Relaxed structures: P-421c Pd4Se(001) on F-43m BeS(100)

4 cells of Pd4Se(001) on 10 of BeS(100), with [010] along [02-1]; the film is strained by +3.5% and +3.5% in the plane and −4.0% along its normal. The learned potential PET-MAD placed the film on the substrate, for up to three pairs of terminations. DFT then relaxed up to 6 Å on each side of the interface, with the rest of the substrate held and the rest of the film rigid, and the same atoms of each slab alone.

The interface (80 Be, 80 Pd, 80 S and 20 Se atoms), relaxed in r2SCAN+rVV10:
260
Lattice="-3.4399 10.3196 0 -10.3196 -3.4399 0 0 0 46.08" pbc="T T F"
Be -6.879 0.002 7.138
Be 0 0.002 7.138
Be -10.319 3.442 7.138
Be -3.439 3.442 7.138
Be -6.879 6.881 7.138
S -6.879 -1.857 7.304
S -10.322 -1.58 7.303
S -10.319 1.583 7.304
S -3.44 1.583 7.304
S -6.882 1.859 7.303
S -6.879 5.022 7.304
S -10.322 5.299 7.303
S -3.443 5.299 7.303
S -3.439 8.462 7.304
S -6.882 8.739 7.303
Be -8.601 -1.721 8.555
Be -8.599 1.717 8.556
Be -5.161 1.719 8.555
Be -1.719 1.717 8.556
Be -12.039 5.157 8.556
Be -8.601 5.159 8.555
Be -5.159 5.157 8.556
Be -1.721 5.159 8.555
Be -8.599 8.596 8.556
Be -5.161 8.598 8.555
S -8.594 -0.001 9.78
S -5.165 -0.002 9.78
S -1.714 -0.001 9.78
S -12.034 3.439 9.78
S -8.605 3.438 9.78
S -5.154 3.439 9.78
S -1.726 3.438 9.78
S -12.045 6.878 9.78
S -8.594 6.879 9.78
S -5.166 6.878 9.78
Be -10.319 0 10.989
Be -6.88 0 10.998
Be -3.439 0 10.989
Be 0 0 10.998
Be -10.32 3.44 10.998
Be -6.879 3.44 10.989
Be -3.44 3.44 10.998
Be -10.319 6.88 10.989
Be -6.88 6.88 10.998
Be -3.439 6.88 10.989
S -10.32 -1.72 12.193
S -6.88 -1.72 12.193
S -10.32 1.72 12.193
S -6.88 1.72 12.193
S -3.44 1.72 12.193
S -10.32 5.16 12.193
S -6.88 5.16 12.193
S -3.44 5.16 12.193
S -6.88 8.6 12.193
S -3.44 8.6 12.193
Be -8.6 -1.72 13.409
Be -5.16 -1.72 13.409
Be -8.6 1.72 13.409
Be -5.16 1.72 13.409
Be -1.72 1.72 13.409
Be -12.04 5.16 13.409
Be -8.6 5.16 13.409
Be -5.16 5.16 13.409
Be -1.72 5.16 13.409
Be -5.16 8.6 13.409
S -8.6 0 14.625
S -5.16 0 14.625
S -1.72 0 14.625
S -12.04 3.44 14.625
S -8.6 3.44 14.625
S -5.16 3.44 14.625
S -1.72 3.44 14.625
S -12.04 6.88 14.625
S -8.6 6.88 14.625
S -5.16 6.88 14.625
Be -10.32 0 15.842
Be -6.88 0 15.842
Be -3.44 0 15.842
Be 0 0 15.842
Be -10.32 3.44 15.842
Be -6.88 3.44 15.842
Be -3.44 3.44 15.842
Be -10.32 6.88 15.842
Be -6.88 6.88 15.842
Be -3.44 6.88 15.842
S -10.32 -1.72 17.058
S -6.88 -1.72 17.058
S -10.32 1.72 17.058
S -6.88 1.72 17.058
S -3.44 1.72 17.058
S -10.32 5.16 17.058
S -6.88 5.16 17.058
S -3.44 5.16 17.058
S -6.88 8.6 17.058
S -3.44 8.6 17.058
Be -8.6 -1.72 18.274
Be -5.16 -1.72 18.274
Be -8.6 1.72 18.274
Be -5.16 1.72 18.274
Be -1.72 1.72 18.274
Be -12.04 5.16 18.274
Be -8.6 5.16 18.274
Be -5.16 5.16 18.274
Be -1.72 5.16 18.274
Be -5.16 8.6 18.274
S -8.6 0 19.49
S -5.16 0 19.49
S -1.72 0 19.49
S -12.04 3.44 19.49
S -8.6 3.44 19.49
S -5.16 3.44 19.49
S -1.72 3.44 19.49
S -12.04 6.88 19.49
S -8.6 6.88 19.49
S -5.16 6.88 19.49
Be -10.309 -0.008 20.708
Be -6.876 -0.008 20.717
Be -3.44 -0.001 20.701
Be -0.004 0.007 20.717
Be -10.32 3.44 20.705
Be -6.882 3.429 20.694
Be -3.434 3.436 20.683
Be -10.331 6.889 20.708
Be -6.886 6.883 20.682
Be -3.438 6.889 20.694
S -10.266 1.707 21.909
S -6.838 1.716 21.926
S -3.4 1.727 21.907
S -10.378 5.173 21.905
S -6.907 5.164 21.87
S -3.415 5.155 21.871
S -6.92 8.59 21.907
S -3.486 8.601 21.924
S -10.293 -1.714 21.954
S -6.908 -1.723 21.955
Be -5.162 5.159 23.021
Be -11.991 1.702 23.079
Be -5.098 1.726 23.121
Be -1.692 1.737 23.147
Be -8.654 5.176 23.075
Be -8.629 8.58 23.147
Be -5.224 8.586 23.124
Be -8.601 -1.717 23.248
Be -8.536 1.71 23.162
Be -12.108 5.167 23.158
S -12.056 3.409 24.242
S -8.587 3.471 24.239
S -5.092 0.01 24.314
S -1.79 -0.014 24.311
S -5.049 3.508 24.297
S -5.273 6.804 24.303
S -1.654 3.467 24.355
S -8.671 6.848 24.351
S -12.146 6.86 24.443
S -8.5 0.027 24.455
Be -6.809 3.961 25.126
Be -3.512 6.35 25.135
Be -10.258 0.216 25.417
Be -10.391 6.685 25.408
Be -3.44 -0.002 25.501
Pd -3.364 4.04 25.967
Pd -6.972 6.242 25.962
Pd -6.092 0.916 26.227
Pd -4.247 9.431 26.243
Pd -6.06 -1.763 26.578
Pd -0.871 1.796 26.59
Pd -8.482 3.44 26.564
Pd -12.181 3.55 26.559
Pd -8.494 -0.306 26.907
Pd -12.179 7.242 26.878
Pd -5.682 3.771 27.176
Pd -4.654 6.566 27.165
Pd -3.56 1.413 27.3
Pd -10.396 1.642 27.265
Pd -10.265 5.33 27.295
Pd -6.785 8.882 27.306
Se -1.84 3.522 27.98
Se -8.475 6.871 27.988
Se -7.025 1.895 28.157
Se -3.33 8.437 28.172
Pd -1.661 -0.059 28.925
Pd -5.25 0.069 28.924
Pd -3.619 4.885 28.94
Pd -6.724 5.462 28.936
Pd -7.163 -1.968 28.966
Pd -10.063 -1.469 28.968
Pd -8.768 3.389 29.109
Pd -11.878 3.527 29.108
Pd -8.113 0.591 29.881
Pd -2.818 2.318 29.947
Pd -12.542 6.3 29.882
Pd -10.917 1.066 29.982
Pd -5.683 2.829 29.966
Pd -9.726 5.839 29.994
Pd -4.662 7.501 29.976
Pd -7.514 8.03 29.972
Se -3.448 0.019 30.749
Se -8.61 -1.713 30.881
Se -10.327 3.449 30.935
Se -5.174 5.164 30.865
Pd -10.927 -1.172 31.668
Pd -5.767 0.547 31.668
Pd -8.009 2.913 31.667
Pd -12.647 3.987 31.668
Pd -2.849 4.633 31.667
Pd -7.487 5.707 31.668
Pd -9.729 8.073 31.667
Pd -4.569 9.793 31.667
Pd -8.422 -0.091 32.705
Pd -3.262 1.629 32.705
Pd -10.511 1.828 32.705
Pd -5.352 3.548 32.705
Pd -10.142 5.069 32.705
Pd -4.982 6.789 32.705
Pd -12.231 6.988 32.705
Pd -7.072 8.708 32.705
Se -6.89 1.731 33.548
Se -1.73 3.451 33.548
Se -8.61 6.89 33.548
Se -3.45 8.61 33.548
Pd -6.987 -1.895 34.406
Pd -10.23 -1.525 34.409
Pd -1.828 -0.175 34.406
Pd -5.07 0.195 34.409
Pd -8.707 3.265 34.406
Pd -11.95 3.635 34.409
Pd -3.547 4.985 34.406
Pd -6.79 5.355 34.409
Pd -8.036 0.631 35.394
Pd -10.904 1.108 35.392
Pd -2.876 2.351 35.394
Pd -5.744 2.828 35.392
Pd -9.756 5.791 35.394
Pd -12.624 6.268 35.392
Pd -4.596 7.511 35.394
Pd -7.464 7.988 35.392
Se -8.61 -1.709 36.274
Se -3.451 0.011 36.274
Se -10.33 3.451 36.274
Se -5.17 5.17 36.274
Pd -10.835 -1.173 37.23
Pd -5.675 0.547 37.23
Pd -8.104 2.926 37.227
Pd -12.555 3.986 37.23
Pd -2.944 4.646 37.227
Pd -7.395 5.706 37.23
Pd -9.824 8.086 37.227
Pd -4.664 9.806 37.227
Pd -8.381 0.046 38.012
Pd -10.566 1.706 38.01
Pd -3.221 1.766 38.012
Pd -5.406 3.426 38.01
Pd -10.101 5.205 38.012
Pd -12.286 6.866 38.01
Pd -4.941 6.925 38.012
Pd -7.126 8.586 38.01
Se -6.892 1.734 38.982
Se -1.733 3.454 38.982
Se -8.612 6.894 38.982
Se -3.452 8.614 38.982

The strained slab of P-421c Pd4Se(001) alone (80 Pd and 20 Se atoms), relaxed in r2SCAN+rVV10:
100
Lattice="-3.4399 10.3196 0 -10.3196 -3.4399 0 0 0 25.6" pbc="T T F"
Pd -6.489 -2.142 6.523
Pd -10.731 -1.288 6.519
Pd -1.329 -0.422 6.523
Pd -5.571 0.432 6.519
Pd -8.209 3.018 6.523
Pd -12.451 3.872 6.519
Pd -3.049 4.738 6.523
Pd -7.291 5.592 6.519
Pd -8.363 -0.142 7.324
Pd -3.203 1.578 7.324
Pd -10.579 1.866 7.322
Pd -5.419 3.586 7.322
Pd -10.083 5.018 7.324
Pd -4.923 6.738 7.324
Pd -12.299 7.026 7.322
Pd -7.139 8.746 7.322
Se -6.891 1.721 8.055
Se -1.732 3.441 8.055
Se -8.611 6.881 8.055
Se -3.451 8.601 8.055
Pd -7.05 -1.882 9.096
Pd -10.18 -1.56 9.095
Pd -1.891 -0.162 9.096
Pd -5.02 0.161 9.095
Pd -8.77 3.278 9.096
Pd -11.9 3.6 9.095
Pd -3.61 4.998 9.096
Pd -6.74 5.32 9.095
Pd -8.034 0.631 10.052
Pd -10.914 1.088 10.051
Pd -2.874 2.351 10.052
Pd -5.754 2.808 10.051
Pd -9.754 5.791 10.052
Pd -12.634 6.248 10.051
Pd -4.594 7.511 10.052
Pd -7.474 7.968 10.051
Se -8.615 -1.721 10.954
Se -3.455 -0.001 10.954
Se -10.335 3.439 10.954
Se -5.175 5.159 10.954
Pd -10.933 -1.183 11.757
Pd -5.773 0.536 11.757
Pd -8.015 2.902 11.755
Pd -12.653 3.976 11.757
Pd -2.855 4.622 11.755
Pd -7.493 5.696 11.757
Pd -9.735 8.062 11.755
Pd -4.575 9.782 11.755
Pd -8.428 -0.102 12.794
Pd -3.268 1.618 12.794
Pd -10.517 1.817 12.794
Pd -5.358 3.537 12.794
Pd -10.148 5.058 12.794
Pd -4.988 6.778 12.794
Pd -12.237 6.977 12.794
Pd -7.078 8.697 12.794
Se -6.896 1.72 13.637
Se -1.736 3.44 13.637
Se -8.616 6.88 13.637
Se -3.456 8.599 13.637
Pd -6.993 -1.906 14.495
Pd -10.236 -1.536 14.498
Pd -1.833 -0.186 14.495
Pd -5.076 0.184 14.498
Pd -8.713 3.254 14.495
Pd -11.956 3.624 14.498
Pd -3.553 4.974 14.495
Pd -6.796 5.344 14.498
Pd -8.042 0.62 15.483
Pd -10.91 1.097 15.481
Pd -2.882 2.34 15.483
Pd -5.75 2.817 15.481
Pd -9.762 5.78 15.483
Pd -12.63 6.257 15.481
Pd -4.602 7.5 15.483
Pd -7.47 7.977 15.481
Se -8.616 -1.72 16.363
Se -3.457 0 16.363
Se -10.336 3.44 16.363
Se -5.176 5.16 16.363
Pd -10.841 -1.184 17.319
Pd -5.681 0.535 17.319
Pd -8.11 2.915 17.316
Pd -12.561 3.975 17.319
Pd -2.95 4.635 17.316
Pd -7.401 5.695 17.319
Pd -9.83 8.075 17.316
Pd -4.67 9.795 17.316
Pd -8.387 0.034 18.101
Pd -10.572 1.695 18.099
Pd -3.227 1.755 18.101
Pd -5.412 3.415 18.099
Pd -10.107 5.194 18.101
Pd -12.292 6.855 18.099
Pd -4.947 6.914 18.101
Pd -7.132 8.575 18.099
Se -6.898 1.723 19.071
Se -1.738 3.443 19.071
Se -8.618 6.883 19.071
Se -3.458 8.603 19.071

The interface (80 Be, 80 Pd, 80 S and 20 Se atoms), relaxed in r2SCAN+rVV10:
260
Lattice="-3.4399 10.3196 0 -10.3196 -3.4399 0 0 0 46.08" pbc="T T F"
S -6.883 -1.716 6.596
S -10.322 1.724 6.596
S -3.443 1.724 6.596
S -6.883 5.164 6.596
S -3.443 8.604 6.596
Be -8.174 -1.722 8.02
Be -5.594 -1.722 8.021
Be -11.614 1.718 8.02
Be -9.034 1.718 8.021
Be -4.734 1.718 8.02
Be -2.154 1.718 8.021
Be -12.473 5.158 8.021
Be -8.174 5.158 8.02
Be -5.594 5.158 8.021
Be -4.734 8.598 8.02
S -8.6 -0.002 9.113
S -5.164 -0.002 9.114
S -1.72 -0.002 9.113
S -12.04 3.438 9.113
S -8.604 3.438 9.114
S -5.16 3.438 9.113
S -1.725 3.438 9.114
S -12.044 6.878 9.114
S -8.6 6.878 9.113
S -5.164 6.878 9.114
Be -10.322 -3.418 10.34
Be -10.322 -0.024 10.335
Be -6.882 0.022 10.34
Be -3.442 -0.024 10.335
Be -6.882 3.416 10.335
Be -10.322 3.462 10.34
Be -3.442 3.462 10.34
Be -10.322 6.855 10.335
Be -6.882 6.901 10.34
Be -3.442 6.855 10.335
S -6.879 -1.723 11.532
S -10.319 1.717 11.532
S -3.44 1.717 11.532
S -6.879 5.157 11.532
S -3.44 8.597 11.532
S -10.319 -1.719 11.555
S -6.88 1.721 11.555
S -10.319 5.161 11.555
S -3.44 5.16 11.555
S -6.88 8.6 11.555
Be -8.6 -1.72 12.752
Be -5.16 -1.72 12.752
Be -8.6 1.72 12.752
Be -5.16 1.72 12.752
Be -1.72 1.72 12.752
Be -12.04 5.16 12.752
Be -8.6 5.16 12.752
Be -5.16 5.16 12.752
Be -1.72 5.16 12.752
Be -5.16 8.6 12.752
S -8.6 0 13.969
S -5.16 0 13.969
S -1.72 0 13.969
S -12.04 3.44 13.969
S -8.6 3.44 13.969
S -5.16 3.44 13.969
S -1.72 3.44 13.969
S -12.04 6.88 13.969
S -8.6 6.88 13.969
S -5.16 6.88 13.969
Be -10.32 0 15.185
Be -6.88 0 15.185
Be -3.44 0 15.185
Be 0 0 15.185
Be -10.32 3.44 15.185
Be -6.88 3.44 15.185
Be -3.44 3.44 15.185
Be -10.32 6.88 15.185
Be -6.88 6.88 15.185
Be -3.44 6.88 15.185
S -10.32 -1.72 16.401
S -6.88 -1.72 16.401
S -10.32 1.72 16.401
S -6.88 1.72 16.401
S -3.44 1.72 16.401
S -10.32 5.16 16.401
S -6.88 5.16 16.401
S -3.44 5.16 16.401
S -6.88 8.6 16.401
S -3.44 8.6 16.401
Be -8.6 -1.72 17.617
Be -5.16 -1.72 17.617
Be -8.6 1.72 17.617
Be -5.16 1.72 17.617
Be -1.72 1.72 17.617
Be -12.04 5.16 17.617
Be -8.6 5.16 17.617
Be -5.16 5.16 17.617
Be -1.72 5.16 17.617
Be -5.16 8.6 17.617
S -8.6 0 18.833
S -5.16 0 18.833
S -1.72 0 18.833
S -12.04 3.44 18.833
S -8.6 3.44 18.833
S -5.16 3.44 18.833
S -1.72 3.44 18.833
S -12.04 6.88 18.833
S -8.6 6.88 18.833
S -5.16 6.88 18.833
Be -10.32 0 20.05
Be -6.88 0 20.05
Be -3.44 0 20.05
Be 0 0 20.05
Be -10.32 3.44 20.05
Be -6.88 3.44 20.05
Be -3.44 3.44 20.05
Be -10.32 6.88 20.05
Be -6.88 6.88 20.05
Be -3.44 6.88 20.05
S -6.9 1.723 21.24
S -6.879 5.157 21.244
S -3.428 5.167 21.248
S -10.303 -1.714 21.289
S -6.903 -1.711 21.269
S -10.323 1.71 21.283
S -3.409 1.716 21.254
S -10.344 5.147 21.255
S -6.866 8.598 21.258
S -3.433 8.603 21.276
Be -5.164 -1.721 22.431
Be -5.164 1.733 22.396
Be -8.616 5.117 22.417
Be -5.147 5.185 22.429
Be -8.6 -1.694 22.535
Be -8.594 1.709 22.491
Be -1.693 1.699 22.504
Be -1.735 5.143 22.498
Be -12.042 5.154 22.513
Be -5.147 8.616 22.482
S -5.162 0.027 23.575
S -5.128 3.466 23.584
S -8.629 6.815 23.589
S -12.062 3.412 23.732
S -8.625 3.432 23.693
S -1.733 3.408 23.717
S -12.018 6.904 23.723
S -5.157 6.893 23.695
S -1.689 -0.028 23.759
S -8.565 0.078 23.841
Be -6.828 3.328 24.706
Be -6.945 6.935 24.729
Be -3.488 0.069 24.852
Be -3.476 3.257 24.907
Be -3.463 6.68 24.916
Be -10.26 6.843 24.911
Be -10.26 -3.368 24.978
Be -6.726 0.019 24.992
Be -10.346 3.337 25.033
Be -10.447 0.103 25.054
S -7.531 8.636 25.877
Pd -8.941 1.539 26.06
S -6.162 1.857 26.066
S -3.504 5.013 26.072
S -10.535 5.124 26.063
S -10.175 -1.658 26.185
Pd -6.327 -1.825 26.443
Pd -3.854 1.613 26.454
Pd -11.565 1.897 26.633
Pd -7.255 3.95 26.788
Pd -6.314 6.848 26.843
Pd -12.664 5.901 26.914
Pd -1.399 0.078 26.976
Pd -1.583 2.738 27.418
Pd -3.409 6.989 27.424
Pd -8.749 6.055 27.503
Pd -6.869 0.456 27.756
Pd -9.829 3.561 27.814
Pd -8.587 -1.865 27.863
Pd -3.859 -0.706 27.934
Pd -5.048 4.858 27.911
Se -5.102 8.42 28.547
Se -8.985 1.437 28.612
Se -3.541 3.082 28.781
Se -10.703 6.576 28.855
Pd -7.171 3.13 29.449
Pd -12.004 4.592 29.443
Pd -2.062 4.992 29.39
Pd -9.105 8.349 29.413
Pd -4.984 1.269 29.51
Pd -6.845 6.466 29.508
Pd -3.595 10.131 29.458
Pd -10.284 -0.397 29.554
Pd -7.561 0.225 30.415
Pd -9.307 5.273 30.403
Pd -4.183 7.032 30.404
Pd -2.969 -0.963 30.502
Pd -2.402 1.828 30.499
Pd -8.152 -2.48 30.641
Pd -9.895 2.551 30.556
Pd -4.731 4.234 30.584
Se -5.295 -0.398 31.341
Se -7.04 4.793 31.331
Se -10.486 -2.097 31.403
Se -12.222 3.052 31.372
Pd -9.915 0.21 32.189
Pd -4.755 1.93 32.189
Pd -7.55 2.453 32.188
Pd -2.39 4.173 32.188
Pd -11.635 5.37 32.189
Pd -6.475 7.09 32.189
Pd -9.27 7.612 32.188
Pd -4.11 9.332 32.188
Pd -8.834 -2.294 33.227
Pd -3.674 -0.574 33.227
Pd -6.915 -0.205 33.226
Pd -1.755 1.515 33.226
Pd -10.554 2.865 33.227
Pd -5.394 4.585 33.227
Pd -8.635 4.955 33.226
Pd -3.475 6.675 33.226
Se -8.732 1.333 34.07
Se -3.572 3.053 34.07
Se -10.452 6.493 34.07
Se -5.292 8.213 34.07
Pd -10.267 -0.487 34.931
Pd -5.108 1.233 34.931
Pd -7.198 3.15 34.928
Pd -11.987 4.673 34.931
Pd -2.038 4.87 34.928
Pd -6.827 6.393 34.931
Pd -8.918 8.31 34.928
Pd -3.758 10.03 34.928
Pd -8.111 -2.68 35.916
Pd -2.952 -0.961 35.916
Pd -7.635 0.188 35.914
Pd -2.475 1.907 35.914
Pd -9.831 2.479 35.916
Pd -4.671 4.199 35.916
Pd -9.355 5.347 35.914
Pd -4.195 7.067 35.914
Se -10.452 -2.106 36.796
Se -5.292 -0.386 36.796
Se -12.172 3.054 36.796
Se -7.012 4.774 36.796
Pd -7.537 2.547 37.748
Pd -2.377 4.267 37.748
Pd -9.257 7.707 37.748
Pd -4.097 9.427 37.748
Pd -9.916 0.119 37.752
Pd -4.756 1.838 37.752
Pd -11.636 5.278 37.752
Pd -6.476 6.998 37.752
Pd -8.697 -2.335 38.533
Pd -3.537 -0.615 38.533
Pd -7.037 -0.151 38.532
Pd -1.877 1.569 38.532
Pd -10.417 2.824 38.533
Pd -5.257 4.545 38.533
Pd -8.757 5.009 38.532
Pd -3.597 6.729 38.532
Se -8.729 1.336 39.503
Se -3.569 3.056 39.503
Se -10.449 6.495 39.503
Se -5.289 8.215 39.503

The interface (80 Be, 80 Pd, 80 S and 20 Se atoms), relaxed in r2SCAN+rVV10:
260
Lattice="-3.4399 10.3196 0 -10.3196 -3.4399 0 0 0 44.8" pbc="T T F"
Be -6.879 0.002 6.62
Be 0 0.002 6.62
Be -10.319 3.442 6.62
Be -3.439 3.442 6.62
Be -6.879 6.881 6.62
S -6.879 -1.857 6.786
S -10.322 -1.58 6.785
S -10.319 1.583 6.786
S -3.44 1.583 6.786
S -6.882 1.859 6.785
S -6.879 5.022 6.786
S -10.322 5.299 6.785
S -3.443 5.299 6.785
S -3.439 8.462 6.786
S -6.882 8.739 6.785
Be -8.601 -1.721 8.037
Be -8.599 1.717 8.038
Be -5.161 1.719 8.037
Be -1.719 1.717 8.038
Be -12.039 5.157 8.038
Be -8.601 5.159 8.037
Be -5.159 5.157 8.038
Be -1.721 5.159 8.037
Be -8.599 8.596 8.038
Be -5.161 8.598 8.037
S -8.594 -0.001 9.262
S -5.165 -0.002 9.262
S -1.714 -0.001 9.262
S -12.034 3.439 9.262
S -8.605 3.438 9.262
S -5.154 3.439 9.262
S -1.726 3.438 9.262
S -12.045 6.878 9.262
S -8.594 6.879 9.262
S -5.166 6.878 9.262
Be -10.319 0 10.471
Be -6.88 0 10.48
Be -3.439 0 10.471
Be 0 0 10.48
Be -10.32 3.44 10.48
Be -6.879 3.44 10.471
Be -3.44 3.44 10.48
Be -10.319 6.88 10.471
Be -6.88 6.88 10.48
Be -3.439 6.88 10.471
S -10.32 -1.72 11.675
S -6.88 -1.72 11.675
S -10.32 1.72 11.675
S -6.88 1.72 11.675
S -3.44 1.72 11.675
S -10.32 5.16 11.675
S -6.88 5.16 11.675
S -3.44 5.16 11.675
S -6.88 8.6 11.675
S -3.44 8.6 11.675
Be -8.6 -1.72 12.891
Be -5.16 -1.72 12.891
Be -8.6 1.72 12.891
Be -5.16 1.72 12.891
Be -1.72 1.72 12.891
Be -12.04 5.16 12.891
Be -8.6 5.16 12.891
Be -5.16 5.16 12.891
Be -1.72 5.16 12.891
Be -5.16 8.6 12.891
S -8.6 0 14.107
S -5.16 0 14.107
S -1.72 0 14.107
S -12.04 3.44 14.107
S -8.6 3.44 14.107
S -5.16 3.44 14.107
S -1.72 3.44 14.107
S -12.04 6.88 14.107
S -8.6 6.88 14.107
S -5.16 6.88 14.107
Be -10.32 0 15.323
Be -6.88 0 15.323
Be -3.44 0 15.323
Be 0 0 15.323
Be -10.32 3.44 15.323
Be -6.88 3.44 15.323
Be -3.44 3.44 15.323
Be -10.32 6.88 15.323
Be -6.88 6.88 15.323
Be -3.44 6.88 15.323
S -10.32 -1.72 16.54
S -6.88 -1.72 16.54
S -10.32 1.72 16.54
S -6.88 1.72 16.54
S -3.44 1.72 16.54
S -10.32 5.16 16.54
S -6.88 5.16 16.54
S -3.44 5.16 16.54
S -6.88 8.6 16.54
S -3.44 8.6 16.54
Be -8.6 -1.72 17.756
Be -5.16 -1.72 17.756
Be -8.6 1.72 17.756
Be -5.16 1.72 17.756
Be -1.72 1.72 17.756
Be -12.04 5.16 17.756
Be -8.6 5.16 17.756
Be -5.16 5.16 17.756
Be -1.72 5.16 17.756
Be -5.16 8.6 17.756
S -8.6 0 18.972
S -5.16 0 18.972
S -1.72 0 18.972
S -12.04 3.44 18.972
S -8.6 3.44 18.972
S -5.16 3.44 18.972
S -1.72 3.44 18.972
S -12.04 6.88 18.972
S -8.6 6.88 18.972
S -5.16 6.88 18.972
Be -10.312 0.005 20.189
Be -6.878 0.004 20.196
Be -3.44 0.001 20.183
Be 0 0.001 20.194
Be -10.321 3.443 20.187
Be -6.88 3.428 20.175
Be -3.441 3.437 20.169
Be -10.329 6.878 20.19
Be -6.879 6.88 20.169
Be -3.439 6.891 20.174
S -10.312 -1.716 21.404
S -6.888 -1.719 21.404
S -10.267 1.728 21.395
S -6.872 1.728 21.422
S -3.463 1.723 21.401
S -10.377 5.16 21.404
S -6.888 5.152 21.354
S -3.429 5.166 21.351
S -6.857 8.596 21.397
S -3.444 8.596 21.418
Be -12.002 1.76 22.537
Be -8.635 5.119 22.539
Be -5.155 5.156 22.531
Be -1.737 1.723 22.575
Be -8.581 8.604 22.573
Be -5.145 8.58 22.638
Be -8.6 -1.701 22.664
Be -8.561 1.721 22.694
Be -5.173 1.739 22.652
Be -12.09 5.168 22.704
S -1.745 3.488 23.704
S -8.569 6.835 23.699
S -5.237 -0.019 23.822
S -1.641 0.011 23.811
S -12.029 3.389 23.824
S -8.621 3.495 23.831
S -5.144 3.517 23.847
S -5.154 6.804 23.826
S -8.507 -0.004 23.916
S -12.141 6.924 23.935
Be -10.317 -0.141 24.649
Be -3.435 -0.006 24.603
Be -10.316 7.006 24.635
Be -6.854 4.106 24.674
Be -3.467 6.209 24.709
Pd -3.397 3.849 25.417
Pd -6.896 6.48 25.381
Pd -10.031 -1.846 26.002
Pd -7.103 -1.744 26.109
Pd -1.845 -0.133 26.189
Pd -4.99 0.016 26.205
Pd -12.22 3.262 26.193
Pd -8.336 3.562 26.204
Se -6.867 1.651 26.804
Se -1.423 3.358 26.824
Se -3.418 8.559 26.817
Se -8.815 6.848 26.857
Pd -4.774 6.487 27.19
Pd -5.463 3.663 27.284
Pd -10.432 1.839 27.608
Pd -3.295 1.766 27.619
Pd -10.168 4.95 27.615
Pd -6.934 8.438 27.631
Pd -8.484 -0.025 27.692
Pd -12.125 6.811 27.702
Pd -2.869 4.601 28.449
Pd -7.365 5.61 28.455
Pd -10.854 -1.37 28.654
Pd -5.741 0.62 28.72
Pd -7.892 2.799 28.742
Pd -12.691 3.979 28.743
Pd -9.692 8.142 28.697
Pd -4.522 9.617 28.718
Se -3.413 -0.048 29.397
Se -5.114 5.107 29.384
Se -8.561 -1.769 29.499
Se -10.285 3.387 29.522
Pd -10.905 1.048 30.267
Pd -2.801 2.274 30.305
Pd -5.534 2.866 30.315
Pd -9.664 5.722 30.271
Pd -4.714 7.354 30.304
Pd -7.433 7.942 30.315
Pd -8.085 0.54 30.377
Pd -12.489 6.238 30.38
Pd -6.946 -1.958 31.354
Pd -10.182 -1.585 31.356
Pd -1.786 -0.238 31.354
Pd -5.023 0.135 31.356
Pd -8.666 3.202 31.354
Pd -11.902 3.575 31.356
Pd -3.506 4.922 31.354
Pd -6.743 5.295 31.356
Se -6.844 1.669 32.198
Se -1.685 3.389 32.198
Se -8.564 6.828 32.198
Se -3.405 8.548 32.198
Pd -8.376 -0.153 33.044
Pd -3.217 1.567 33.044
Pd -10.471 1.769 33.043
Pd -5.311 3.489 33.043
Pd -10.096 5.007 33.044
Pd -4.936 6.727 33.044
Pd -12.191 6.929 33.043
Pd -7.031 8.649 33.043
Pd -10.849 -1.249 34.044
Pd -5.69 0.471 34.044
Pd -8.003 2.865 34.041
Pd -12.569 3.911 34.044
Pd -2.843 4.585 34.041
Pd -7.41 5.631 34.044
Pd -9.723 8.025 34.041
Pd -4.563 9.744 34.041
Se -8.565 -1.772 34.983
Se -3.405 -0.052 34.983
Se -10.285 3.388 34.983
Se -5.125 5.108 34.983
Pd -7.955 0.562 35.71
Pd -10.899 1.056 35.707
Pd -2.795 2.281 35.71
Pd -5.739 2.776 35.707
Pd -9.675 5.721 35.71
Pd -12.619 6.216 35.707
Pd -4.515 7.441 35.71
Pd -7.459 7.936 35.707
Pd -6.81 -2.003 36.809
Pd -10.317 -1.541 36.812
Pd -1.65 -0.283 36.809
Pd -5.157 0.179 36.812
Pd -8.53 3.156 36.809
Pd -12.037 3.619 36.812
Pd -3.37 4.876 36.809
Pd -6.877 5.339 36.812
Se -6.845 1.669 37.792
Se -1.685 3.389 37.792
Se -8.565 6.828 37.792
Se -3.405 8.548 37.792
Pd -8.432 -0.204 38.218
Pd -3.272 1.516 38.218
Pd -10.405 1.809 38.214
Pd -5.245 3.529 38.214
Pd -10.152 4.956 38.218
Pd -4.992 6.676 38.218
Pd -12.125 6.969 38.214
Pd -6.965 8.689 38.214
